Relaxed structures: R-3m Bi3Se4(0001) on R-3c Al2O3(0001)

4 cells of Bi3Se4(0001) on 3 of Al2O3(0001), with [2-1-10] along [10-10]; the film is strained by −5.0% and −5.0% in the plane and +7.7% along its normal. The learned potential PET-MAD placed the film on the substrate, for up to three pairs of terminations. DFT then relaxed up to 6 Å on each side of the interface, with the rest of the substrate held and the rest of the film rigid, and the same atoms of each slab alone.

The interface (48 Al, 12 Bi, 72 O and 16 Se atoms), relaxed in r2SCAN+rVV10:
148
Lattice="0 8.2256 0 -7.1236 -4.1128 0 0 0 43.2" pbc="T T F"
Al -2.374 -1.37 7.052
Al -4.748 2.742 7.052
Al 0.001 2.742 7.052
O -6.32 -2.845 7.245
O -4.053 -1.332 7.244
O -6.249 0.062 7.245
O -1.5 0.062 7.245
O -3.945 1.268 7.245
O -6.427 2.781 7.244
O -1.678 2.781 7.244
O -3.874 4.175 7.245
O -1.571 5.381 7.245
Al -2.374 1.37 8.127
Al -4.749 5.483 8.127
Al 0 5.483 8.127
Al -4.749 0 8.391
Al 0 0 8.391
Al -2.374 4.112 8.391
O -5.489 -1.463 9.391
O -3.112 0.089 9.392
O -5.646 1.371 9.393
O -0.896 1.371 9.393
O -3.115 2.649 9.391
O -5.486 4.202 9.392
O -0.737 4.202 9.392
O -3.271 5.484 9.393
O -0.74 6.762 9.391
Al -4.749 2.741 10.266
Al 0 2.741 10.266
Al -2.374 6.854 10.266
Al -4.749 -2.742 10.723
Al -2.375 1.371 10.723
Al 0 5.484 10.723
O -6.396 -2.631 11.569
O -3.829 -1.371 11.569
O -6.396 -0.111 11.569
O -1.647 -0.111 11.569
O -4.022 1.482 11.569
O -6.203 2.742 11.569
O -1.454 2.742 11.569
O -4.022 4.001 11.569
O -1.647 5.595 11.569
Al -4.749 0 12.407
Al 0 0 12.407
Al -2.374 4.113 12.407
Al -2.374 -1.371 12.889
Al -4.749 2.742 12.889
Al 0 2.742 12.889
O -5.476 -1.259 13.727
O -3.295 0 13.727
O -5.476 1.26 13.727
O -0.727 1.259 13.727
O -3.102 2.853 13.727
O -5.669 4.113 13.727
O -0.92 4.113 13.727
O -3.102 5.372 13.727
O -0.727 6.966 13.727
Al -4.749 -2.742 14.565
Al -2.374 1.371 14.565
Al 0 5.484 14.565
Al -4.749 0 15.048
Al 0 0 15.048
Al -2.374 4.113 15.048
O -6.203 -2.742 15.886
O -4.022 -1.482 15.886
O -6.396 0.111 15.886
O -1.647 0.111 15.886
O -3.829 1.371 15.886
O -6.396 2.63 15.886
O -1.647 2.631 15.886
O -4.022 4.224 15.886
O -1.454 5.484 15.886
Al -2.374 -1.371 16.724
Al -4.749 2.742 16.724
Al 0 2.742 16.724
Al -4.749 -2.742 17.207
Al -2.374 1.371 17.207
Al 0 5.484 17.207
O -5.669 -1.371 18.045
O -3.102 -0.111 18.045
O -5.476 1.482 18.045
O -0.727 1.482 18.045
O -3.295 2.742 18.045
O -5.476 4.001 18.045
O -0.727 4.001 18.045
O -3.102 5.595 18.045
O -0.92 6.855 18.045
Al -4.756 -0.007 18.888
Al -0.003 0.009 18.898
Al -2.367 4.113 18.886
Al -4.75 2.741 19.33
Al -2.376 -1.366 19.363
Al -0.004 2.743 19.364
O -6.392 -2.839 20.219
O -4.02 -1.27 20.208
O -6.219 0.01 20.204
O -1.469 0.01 20.225
O -4.013 1.299 20.245
O -6.373 2.829 20.242
O -1.65 2.833 20.213
O -3.87 4.105 20.236
O -1.641 5.383 20.199
Al -4.757 -2.727 21.222
Al -2.361 1.372 21.24
Al -0.019 5.478 21.204
Al -4.743 -0.014 21.478
Al -0.021 0.009 21.506
Al -2.379 4.125 21.475
O -0.807 4.201 22.321
O -5.454 -1.412 22.352
O -3.176 0.094 22.375
O -5.631 1.294 22.364
O -0.869 1.323 22.41
Al -4.759 2.744 22.366
O -3.068 2.711 22.374
O -5.563 4.228 22.366
O -3.241 5.437 22.359
O -0.719 6.811 22.37
Al -7.117 -1.363 22.715
Al -2.381 -1.369 22.753
Se -6.593 0.097 24.785
Se -2.637 2.253 25.516
Se -6.001 4.007 25.546
Se -2.664 6.67 25.469
Bi -1.356 4.383 26.651
Bi -5.131 -0.834 26.809
Bi -1.116 0.287 26.905
Bi -4.761 2.324 27.314
Se -7.064 -1.46 29.43
Se -7.088 2.634 29.471
Se -3.51 4.709 29.518
Se -3.448 0.568 29.557
Bi -5.863 0.588 31.144
Bi -2.301 2.644 31.144
Bi -5.863 4.701 31.144
Bi -2.301 6.757 31.144
Se -4.678 -1.466 32.92
Se -1.117 0.59 32.92
Se -4.678 2.647 32.92
Se -1.117 4.703 32.92
Bi -7.055 -1.46 35.028
Bi -3.493 0.597 35.028
Bi -7.055 2.653 35.028
Bi -3.493 4.71 35.028
Se -5.871 0.593 36.571
Se -2.309 2.649 36.571
Se -5.871 4.706 36.571
Se -2.309 6.762 36.571

The strained slab of R-3m Bi3Se4(0001) alone (12 Bi and 16 Se atoms), relaxed in r2SCAN+rVV10:
28
Lattice="0 8.2256 0 -7.1236 -4.1128 0 0 0 24" pbc="T T F"
Se -5.938 -0.735 6.54
Se -2.376 1.321 6.54
Se -5.938 3.378 6.54
Se -2.376 5.434 6.54
Bi -4.724 1.368 8.096
Bi -1.162 3.425 8.096
Bi -4.724 5.481 8.096
Bi -1.162 7.538 8.096
Se -7.12 -2.782 10.162
Se -3.558 -0.725 10.162
Se -7.12 1.331 10.162
Se -3.558 3.387 10.162
Bi -5.913 -0.692 11.999
Bi -2.351 1.364 11.999
Bi -5.913 3.421 11.999
Bi -2.351 5.477 11.999
Se -4.729 1.367 13.775
Se -1.167 3.423 13.775
Se -4.729 5.48 13.775
Se -1.167 7.536 13.775
Bi -7.105 -2.739 15.883
Bi -3.543 -0.683 15.883
Bi -7.105 1.373 15.883
Bi -3.543 3.43 15.883
Se -5.921 -0.687 17.427
Se -2.36 1.37 17.427
Se -5.921 3.426 17.427
Se -2.36 5.483 17.427
